Relaxed structures: MgAg2SnS4

In MgAg2SnS4, one Ag atom in 8 was replaced by Zn, Cd or Pb. All runs used one cell of 32 atoms, in which the atoms and the lattice relaxed.

Zn substituting for Ag in MgAg2SnS4 (P-42m), 1 in 8, relaxed in r2SCAN:
{"group": "I222", "cell": {"a": 11.302, "b": 11.483, "c": 11.716}, "sites": [["Ag", "2a", 0, 0, 0], ["Ag", "2c", 0, 0, 0.5], ["Ag", "2d", 0, 0.5, 0], ["Ag", "8k", 0.2496, 0.2481, 0.5025], ["Mg", "8k", 0.0018, 0.2485, 0.2545], ["S", "8k", 0.1166, 0.3817, 0.6201], ["S", "8k", 0.1234, 0.374, 0.1331], ["S", "8k", 0.1243, 0.1283, 0.8689], ["S", "8k", 0.13, 0.1213, 0.3672], ["Sn", "8k", 0.2482, 0.496, 0.2536], ["Zn", "2b", 0, 0.5, 0.5]]}

Zn substituting for Ag in MgAg2SnS4 (P-42m), 1 in 8, relaxed in PBEsol:
{"group": "I222", "cell": {"a": 11.295, "b": 11.437, "c": 11.465}, "sites": [["Ag", "2a", 0, 0, 0], ["Ag", "2c", 0, 0, 0.5], ["Ag", "2d", 0, 0.5, 0], ["Ag", "8k", 0.247, 0.498, 0.2509], ["Mg", "8k", 0.0023, 0.2527, 0.7516], ["S", "8k", 0.1166, 0.3802, 0.3813], ["S", "8k", 0.1243, 0.1272, 0.1278], ["S", "8k", 0.1244, 0.1273, 0.6272], ["S", "8k", 0.1286, 0.3711, 0.878], ["Sn", "8k", 0.2486, 0.2519, 0.5044], ["Zn", "2b", 0, 0.5, 0.5]]}

Zn substituting for Ag in MgAg2SnS4 (P-42m), 1 in 8, relaxed in HSE06:
{"group": "I222", "cell": {"a": 11.325, "b": 11.496, "c": 11.778}, "sites": [["Ag", "2a", 0, 0, 0], ["Ag", "2c", 0, 0, 0.5], ["Ag", "2d", 0, 0.5, 0], ["Ag", "8k", 0.2497, 0.2481, 0.5021], ["Mg", "8k", 0.0019, 0.2485, 0.2542], ["S", "8k", 0.1175, 0.3824, 0.6219], ["S", "8k", 0.124, 0.3745, 0.1345], ["S", "8k", 0.1249, 0.1275, 0.8675], ["S", "8k", 0.1303, 0.121, 0.3658], ["Sn", "8k", 0.2483, 0.4961, 0.2533], ["Zn", "2b", 0, 0.5, 0.5]]}

Cd substituting for Ag in MgAg2SnS4 (P-42m), 1 in 8, relaxed in r2SCAN:
{"group": "I222", "cell": {"a": 11.361, "b": 11.437, "c": 11.901}, "sites": [["Ag", "2a", 0, 0, 0], ["Ag", "2c", 0, 0, 0.5], ["Ag", "2d", 0, 0.5, 0], ["Ag", "8k", 0.2481, 0.2537, 0.9992], ["Cd", "2b", 0, 0.5, 0.5], ["Mg", "8k", 0.0015, 0.2477, 0.2493], ["S", "8k", 0.1243, 0.3754, 0.1322], ["S", "8k", 0.1253, 0.3742, 0.6301], ["S", "8k", 0.1254, 0.1255, 0.8693], ["S", "8k", 0.1262, 0.1234, 0.3678], ["Sn", "8k", 0.2488, 0.0028, 0.7495]]}

Cd substituting for Ag in MgAg2SnS4 (P-42m), 1 in 8, relaxed in PBEsol:
{"group": "I222", "cell": {"a": 11.367, "b": 11.43, "c": 11.584}, "sites": [["Ag", "2a", 0, 0, 0], ["Ag", "2c", 0, 0, 0.5], ["Ag", "2d", 0, 0.5, 0], ["Ag", "8k", 0.2499, 0.2485, 0.4989], ["Cd", "2b", 0, 0.5, 0.5], ["Mg", "8k", 0.002, 0.2476, 0.2479], ["S", "8k", 0.1249, 0.3746, 0.127], ["S", "8k", 0.1253, 0.1239, 0.3716], ["S", "8k", 0.1253, 0.1253, 0.8732], ["S", "8k", 0.1254, 0.3734, 0.6291], ["Sn", "8k", 0.2485, 0.0031, 0.7483]]}

Cd substituting for Ag in MgAg2SnS4 (P-42m), 1 in 8, relaxed in HSE06:
{"group": "I222", "cell": {"a": 11.388, "b": 11.45, "c": 11.95}, "sites": [["Ag", "2a", 0, 0, 0], ["Ag", "2c", 0, 0, 0.5], ["Ag", "2d", 0, 0.5, 0], ["Ag", "8k", 0.2481, 0.2533, 0.9994], ["Cd", "2b", 0, 0.5, 0.5], ["Mg", "8k", 0.0016, 0.2476, 0.2499], ["S", "8k", 0.1249, 0.3757, 0.1339], ["S", "8k", 0.1254, 0.3756, 0.6311], ["S", "8k", 0.1259, 0.125, 0.8675], ["S", "8k", 0.1269, 0.1228, 0.3668], ["Sn", "8k", 0.2489, 0.0026, 0.7495]]}

Pb substituting for Ag in MgAg2SnS4 (P-42m), 1 in 8, relaxed in r2SCAN:
{"group": "I222", "cell": {"a": 11.165, "b": 11.496, "c": 12.252}, "sites": [["Ag", "2a", 0, 0, 0], ["Ag", "2b", 0, 0.5, 0.5], ["Ag", "2c", 0, 0, 0.5], ["Ag", "8k", 0.2426, 0.2547, 0.0024], ["Mg", "8k", 0.2493, 0.0021, 0.7601], ["Pb", "2d", 0, 0.5, 0], ["S", "8k", 0.1205, 0.1273, 0.1318], ["S", "8k", 0.1254, 0.3701, 0.3748], ["S", "8k", 0.1304, 0.3646, 0.8505], ["S", "8k", 0.1311, 0.118, 0.6292], ["Sn", "8k", 0.0015, 0.2416, 0.2617]]}

Pb substituting for Ag in MgAg2SnS4 (P-42m), 1 in 8, relaxed in PBEsol:
{"group": "I222", "cell": {"a": 11.186, "b": 11.48, "c": 11.924}, "sites": [["Ag", "2a", 0, 0, 0], ["Ag", "2b", 0, 0.5, 0.5], ["Ag", "2c", 0, 0, 0.5], ["Ag", "8k", 0.2431, 0.2564, 0.0033], ["Mg", "8k", 0.2482, 0.0026, 0.7625], ["Pb", "2d", 0, 0.5, 0], ["S", "8k", 0.1204, 0.1279, 0.127], ["S", "8k", 0.1258, 0.3701, 0.3796], ["S", "8k", 0.1309, 0.1172, 0.6263], ["S", "8k", 0.1332, 0.3644, 0.8517], ["Sn", "8k", 0.0018, 0.2419, 0.2621]]}
